Relaxed structures: Pnma BaCl2(100) on F-43m AlAs(110)

3 cells of BaCl2(100) on 6 of AlAs(110), with [001] along [1-1-1]; the film is strained by +4.2% and −1.7% in the plane and −1.1% along its normal. The learned potential PET-MAD placed the film on the substrate, for up to three pairs of terminations. DFT then relaxed up to 6 Å on each side of the interface, with the rest of the substrate held and the rest of the film rigid, and the same atoms of each slab alone.

The interface (54 Al, 54 As, 30 Ba and 60 Cl atoms), relaxed in r2SCAN+rVV10:
198
Lattice="8.0146 5.6672 0 -8.0146 11.3344 0 0 0 50.4" pbc="T T F"
As -2.008 4.08 6.999
As 2 4.08 6.999
As -6.015 9.747 6.999
As -2.008 9.747 6.999
As 2 9.747 6.999
As -2.008 15.415 6.999
Al -0.003 5.238 7.678
Al 4.004 5.238 7.678
Al -4.011 10.906 7.678
Al -0.003 10.905 7.678
Al 4.004 10.905 7.678
Al -0.003 16.573 7.678
Al -2.003 2.849 9.121
Al 2.004 2.849 9.121
Al -6.01 8.516 9.121
Al -2.003 8.516 9.121
Al 2.004 8.516 9.121
Al -2.003 14.183 9.121
As -0.001 1.425 9.234
As -4.008 7.093 9.234
As -0.001 7.093 9.234
As 4.007 7.093 9.234
As -4.008 12.76 9.234
As -0.001 12.76 9.234
As -2.003 4.222 11.198
As 2.005 4.222 11.198
Al 0.002 5.652 11.237
Al 4.009 5.652 11.237
As -6.01 9.889 11.198
As -2.003 9.889 11.198
As 2.004 9.889 11.198
Al -4.006 11.32 11.237
Al 0.002 11.32 11.237
Al 4.009 11.32 11.237
As -2.003 15.557 11.198
Al 0.001 16.987 11.237
As 0 1.417 13.22
Al -2.004 2.834 13.22
Al 2.004 2.834 13.22
As -4.007 7.084 13.22
As 0 7.084 13.22
As 4.007 7.084 13.22
Al -6.011 8.501 13.22
Al -2.004 8.501 13.22
Al 2.004 8.501 13.22
As -4.007 12.751 13.22
As 0 12.751 13.22
Al -2.004 14.168 13.22
Al 0 0 15.224
As -2.004 4.25 15.224
As 2.004 4.25 15.224
As 6.011 4.25 15.224
Al -4.007 5.667 15.224
Al 0 5.667 15.224
Al 4.007 5.667 15.224
As -6.011 9.918 15.224
As -2.004 9.918 15.224
As 2.004 9.918 15.224
Al -4.007 11.334 15.224
Al 0 11.334 15.224
As 0 1.417 17.227
Al -2.004 2.834 17.227
Al 2.004 2.834 17.227
As -4.007 7.084 17.227
As 0 7.084 17.227
As 4.007 7.084 17.227
Al -6.011 8.501 17.227
Al -2.004 8.501 17.227
Al 2.004 8.501 17.227
As -4.007 12.751 17.227
As 0 12.751 17.227
Al -2.004 14.168 17.227
As 5.975 4.238 19.227
As -2.008 4.262 19.235
As 1.999 4.284 19.181
Al -4.013 5.686 19.236
Al -0.01 5.701 19.237
Al -3.997 11.261 19.157
Al 0.021 11.311 19.226
Al -0.009 16.937 19.163
Al 3.989 5.707 19.27
As -6.019 9.863 19.27
As -1.983 9.883 19.268
As 2.024 9.893 19.3
As 0.01 1.413 21.073
Al 2.048 2.744 21.071
As -3.967 12.677 21.104
Al -1.986 2.822 21.235
As -4.032 7.146 21.228
As -0.02 7.175 21.234
As 0.015 12.719 21.238
Al -1.979 14.131 21.222
As 3.981 7.123 21.342
Al -2.039 8.562 21.375
Al 1.989 8.59 21.434
Al 1.965 14.213 21.389
Al 0.063 5.434 22.91
Al 0.001 16.903 22.937
As 1.999 4.037 23.049
Al 4.034 5.332 23.028
Al -4.114 11.195 23.022
Al 4.092 11.155 22.98
Al -0.123 11.218 23.146
As -1.921 15.453 23.231
As -1.96 4.107 23.275
As -6.078 9.82 23.518
As -2.084 9.826 23.537
As 2 9.973 23.6
Cl -4.269 12.97 24.522
Cl -0.321 1.411 24.743
Cl 0.846 6.539 24.771
Cl -3.437 6.553 24.98
Cl -0.659 12.693 25.04
Cl 4.118 5.813 25.425
Ba 4.602 8.726 26.113
Ba 1.71 3.535 26.18
Ba -0.91 15.915 26.326
Ba 1.953 12.344 26.356
Ba -1.02 7.796 26.526
Ba -3.191 11.415 26.657
Cl -1.041 4.679 27.198
Cl -6.254 11.885 27.294
Cl -3.89 8.611 27.355
Cl -0.374 10.643 28.02
Cl -3.108 14.368 28.024
Cl 2.175 7.202 28.077
Cl 6.199 6.902 28.442
Cl 3.582 10.75 28.495
Cl 0.763 14.314 28.485
Cl 1.489 3.569 29.416
Cl -1.234 7.364 29.547
Cl -3.819 11.145 29.662
Ba -1.4 4.379 30.307
Ba 3.943 5.325 30.303
Ba -4.072 8.157 30.307
Ba 1.271 9.103 30.303
Ba -6.743 11.935 30.307
Ba -1.4 12.881 30.303
Cl 4.148 8.299 31.102
Cl 1.477 12.077 31.102
Cl -1.195 15.855 31.102
Cl 0.939 6.027 32.015
Cl -1.732 9.805 32.015
Cl -4.404 13.584 32.015
Cl -0.458 2.2 32.461
Cl -3.129 5.979 32.461
Cl -5.801 9.757 32.461
Cl 4.343 5.6 33.377
Cl 1.672 9.378 33.377
Cl -1 13.156 33.377
Ba 1.879 3.849 34.172
Ba -0.792 7.627 34.172
Ba 4.55 8.572 34.175
Ba -3.464 11.405 34.172
Ba 1.878 12.35 34.175
Ba -0.793 16.128 34.175
Cl -1 4.654 34.971
Cl -3.671 8.433 34.971
Cl -6.343 12.211 34.971
Cl 2.215 6.925 35.887
Cl -0.457 10.704 35.887
Cl -3.129 14.482 35.887
Cl 6.279 6.973 36.333
Cl 3.608 10.751 36.333
Cl 0.936 14.529 36.333
Cl 1.478 3.574 37.245
Cl -1.193 7.352 37.245
Cl -3.865 11.13 37.245
Ba -1.4 4.379 38.045
Ba 3.943 5.325 38.041
Ba -4.072 8.157 38.045
Ba 1.271 9.103 38.041
Ba -6.743 11.935 38.045
Ba -1.4 12.881 38.041
Cl 4.167 8.317 38.793
Cl 1.495 12.095 38.793
Cl -1.176 15.873 38.793
Cl 0.926 6.024 39.779
Cl -1.745 9.803 39.779
Cl -4.417 13.581 39.779
Cl -0.485 2.192 40.291
Cl -3.156 5.97 40.291
Cl -5.828 9.749 40.291
Cl 4.471 5.691 41.092
Cl 1.799 9.47 41.092
Cl -0.872 13.248 41.092
Ba 4.596 8.617 41.804
Ba 1.924 12.396 41.804
Ba -0.747 16.174 41.804
Ba 1.963 3.933 42.124
Ba -0.709 7.711 42.124
Ba -3.38 11.489 42.124
Cl -1.081 4.615 43.015
Cl -3.752 8.394 43.015
Cl -6.424 12.172 43.015
Cl 2.052 6.83 43.356
Cl -0.62 10.608 43.356
Cl -3.291 14.387 43.356

The strained slab of Pnma BaCl2(100) alone (30 Ba and 60 Cl atoms), relaxed in r2SCAN+rVV10:
90
Lattice="8.0146 5.6672 0 -8.0146 11.3344 0 0 0 32" pbc="T T F"
Cl -0.627 2.098 6.822
Cl -3.298 5.876 6.822
Cl -5.97 9.654 6.822
Cl 4.252 5.552 7.166
Cl 1.58 9.33 7.166
Cl -1.091 13.109 7.166
Ba 4.622 8.648 8.047
Ba 1.951 12.426 8.047
Ba -0.721 16.204 8.047
Ba 1.911 3.889 8.367
Ba -0.761 7.667 8.367
Ba -3.432 11.445 8.367
Cl -0.887 4.742 9.077
Cl -3.559 8.52 9.077
Cl -6.23 12.298 9.077
Cl 2.18 6.912 9.878
Cl -0.492 10.691 9.878
Cl -3.164 14.469 9.878
Cl 6.257 6.962 10.39
Cl 3.585 10.74 10.39
Cl 0.914 14.518 10.39
Cl 1.485 3.587 11.379
Cl -1.187 7.365 11.379
Cl -3.858 11.143 11.379
Ba -1.411 4.373 12.13
Ba 3.932 5.319 12.125
Ba -4.083 8.151 12.13
Ba 1.26 9.097 12.125
Ba -6.755 11.929 12.13
Ba -1.412 12.875 12.125
Cl 4.137 8.293 12.924
Cl 1.465 12.071 12.924
Cl -1.206 15.849 12.924
Cl 0.928 6.021 13.837
Cl -1.744 9.799 13.837
Cl -4.415 13.578 13.837
Cl -0.469 2.194 14.283
Cl -3.141 5.973 14.283
Cl -5.812 9.751 14.283
Cl 4.332 5.594 15.199
Cl 1.66 9.372 15.199
Cl -1.011 13.15 15.199
Ba 1.868 3.843 15.994
Ba -0.804 7.621 15.994
Ba 4.538 8.566 15.998
Ba -3.475 11.399 15.994
Ba 1.867 12.344 15.998
Ba -0.805 16.122 15.998
Cl -1.011 4.648 16.793
Cl -3.683 8.427 16.793
Cl -6.354 12.205 16.793
Cl 2.203 6.919 17.709
Cl -0.468 10.698 17.709
Cl -3.14 14.476 17.709
Cl 6.268 6.967 18.155
Cl 3.596 10.745 18.155
Cl 0.925 14.523 18.155
Cl 1.467 3.568 19.067
Cl -1.205 7.346 19.067
Cl -3.876 11.124 19.067
Ba -1.411 4.373 19.868
Ba 3.932 5.319 19.863
Ba -4.083 8.151 19.868
Ba 1.26 9.097 19.863
Ba -6.755 11.929 19.868
Ba -1.412 12.875 19.863
Cl 4.155 8.311 20.615
Cl 1.484 12.089 20.615
Cl -1.188 15.867 20.615
Cl 0.915 6.018 21.601
Cl -1.756 9.797 21.601
Cl -4.428 13.575 21.601
Cl -0.496 2.186 22.113
Cl -3.168 5.964 22.113
Cl -5.839 9.743 22.113
Cl 4.46 5.685 22.914
Cl 1.788 9.464 22.914
Cl -0.884 13.242 22.914
Ba 4.584 8.611 23.626
Ba 1.913 12.389 23.626
Ba -0.759 16.168 23.626
Ba 1.951 3.927 23.946
Ba -0.72 7.705 23.946
Ba -3.392 11.483 23.946
Cl -1.092 4.609 24.837
Cl -3.764 8.388 24.837
Cl -6.435 12.166 24.837
Cl 2.041 6.824 25.178
Cl -0.631 10.602 25.178
Cl -3.302 14.381 25.178
